Relaxed structures: SrPt2Zn3

In SrPt2Zn3, every Zn atom was replaced by Ga, Cd or Hg. Each began in the structure of SrPt2Zn3, and the atoms and the lattice relaxed within its symmetry.

SrPt2Zn3 (P6/mmm), relaxed in PBEsol (our DFT code):
{"group": "P6/mmm", "cell": {"a": 5.514, "c": 4.088}, "sites": [["Pt", "2c", "1/3", "2/3", 0], ["Sr", "1a", 0, 0, 0], ["Zn", "3g", 0, 0.5, 0.5]]}

SrPt2Zn3 (P6/mmm), relaxed in mBEEF (VASP):
{"group": "P6/mmm", "cell": {"a": 5.547, "c": 4.083}, "sites": [["Pt", "2c", "1/3", "2/3", 0], ["Sr", "1a", 0, 0, 0], ["Zn", "3g", 0, 0.5, 0.5]]}

SrPt2Ga3 (P6/mmm), relaxed in r2SCAN (our DFT code):
{"group": "P6/mmm", "cell": {"a": 5.609, "c": 4.133}, "sites": [["Ga", "3g", 0, 0.5, 0.5], ["Pt", "2c", "1/3", "2/3", 0], ["Sr", "1a", 0, 0, 0]]}

SrPt2Ga3 (P6/mmm), relaxed in mBEEF (VASP):
{"group": "P6/mmm", "cell": {"a": 5.628, "c": 4.07}, "sites": [["Ga", "3g", 0, 0.5, 0.5], ["Pt", "2c", "1/3", "2/3", 0], ["Sr", "1a", 0, 0, 0]]}

SrPt2Ga3 (P6/mmm), relaxed in HSE06 (our DFT code):
{"group": "P6/mmm", "cell": {"a": 5.611, "c": 4.148}, "sites": [["Ga", "3g", 0, 0.5, 0.5], ["Pt", "2c", "1/3", "2/3", 0], ["Sr", "1a", 0, 0, 0]]}

SrPt2Cd3 (P6/mmm), relaxed in PBEsol (our DFT code):
{"group": "P6/mmm", "cell": {"a": 5.801, "c": 4.407}, "sites": [["Cd", "3g", 0, 0.5, 0.5], ["Pt", "2c", "1/3", "2/3", 0], ["Sr", "1a", 0, 0, 0]]}

SrPt2Cd3 (P6/mmm), relaxed in mBEEF (VASP):
{"group": "P6/mmm", "cell": {"a": 5.894, "c": 4.383}, "sites": [["Cd", "3g", 0, 0.5, 0.5], ["Pt", "2c", "1/3", "2/3", 0], ["Sr", "1a", 0, 0, 0]]}

SrPt2Hg3 (P6/mmm), relaxed in r2SCAN (our DFT code):
{"group": "P6/mmm", "cell": {"a": 5.999, "c": 4.365}, "sites": [["Hg", "3g", 0, 0.5, 0.5], ["Pt", "2c", "1/3", "2/3", 0], ["Sr", "1a", 0, 0, 0]]}

SrPt2Hg3 (P6/mmm), relaxed in mBEEF (VASP):
{"group": "P6/mmm", "cell": {"a": 6.028, "c": 4.28}, "sites": [["Hg", "3g", 0, 0.5, 0.5], ["Pt", "2c", "1/3", "2/3", 0], ["Sr", "1a", 0, 0, 0]]}

SrPt2Hg3 (P6/mmm), relaxed in HSE06 (our DFT code):
{"group": "P6/mmm", "cell": {"a": 5.962, "c": 4.416}, "sites": [["Hg", "3g", 0, 0.5, 0.5], ["Pt", "2c", "1/3", "2/3", 0], ["Sr", "1a", 0, 0, 0]]}

SrPt2Hg3 (P6/mmm), held on the lattice of SrPt2Zn3, relaxed in PBEsol (our DFT code):
{"group": "P6/mmm", "cell": {"a": 5.514, "c": 4.088}, "sites": [["Hg", "3g", 0, 0.5, 0.5], ["Pt", "2c", "1/3", "2/3", 0], ["Sr", "1a", 0, 0, 0]]}

SrPt2Hg3 (P6/mmm), held on the lattice of SrPt2Zn3, relaxed in r2SCAN (our DFT code):
{"group": "P6/mmm", "cell": {"a": 5.573, "c": 4.09}, "sites": [["Hg", "3g", 0, 0.5, 0.5], ["Pt", "2c", "1/3", "2/3", 0], ["Sr", "1a", 0, 0, 0]]}

SrPt2Hg3 (P6/mmm), held on the lattice of SrPt2Zn3, relaxed in mBEEF (VASP):
{"group": "P6/mmm", "cell": {"a": 5.547, "c": 4.082}, "sites": [["Hg", "3g", 0, 0.5, 0.5], ["Pt", "2c", "1/3", "2/3", 0], ["Sr", "1a", 0, 0, 0]]}

SrPt2Hg3 (P6/mmm), held on the lattice of SrPt2Zn3, relaxed in HSE06 (our DFT code):
{"group": "P6/mmm", "cell": {"a": 5.631, "c": 4.087}, "sites": [["Hg", "3g", 0, 0.5, 0.5], ["Pt", "2c", "1/3", "2/3", 0], ["Sr", "1a", 0, 0, 0]]}
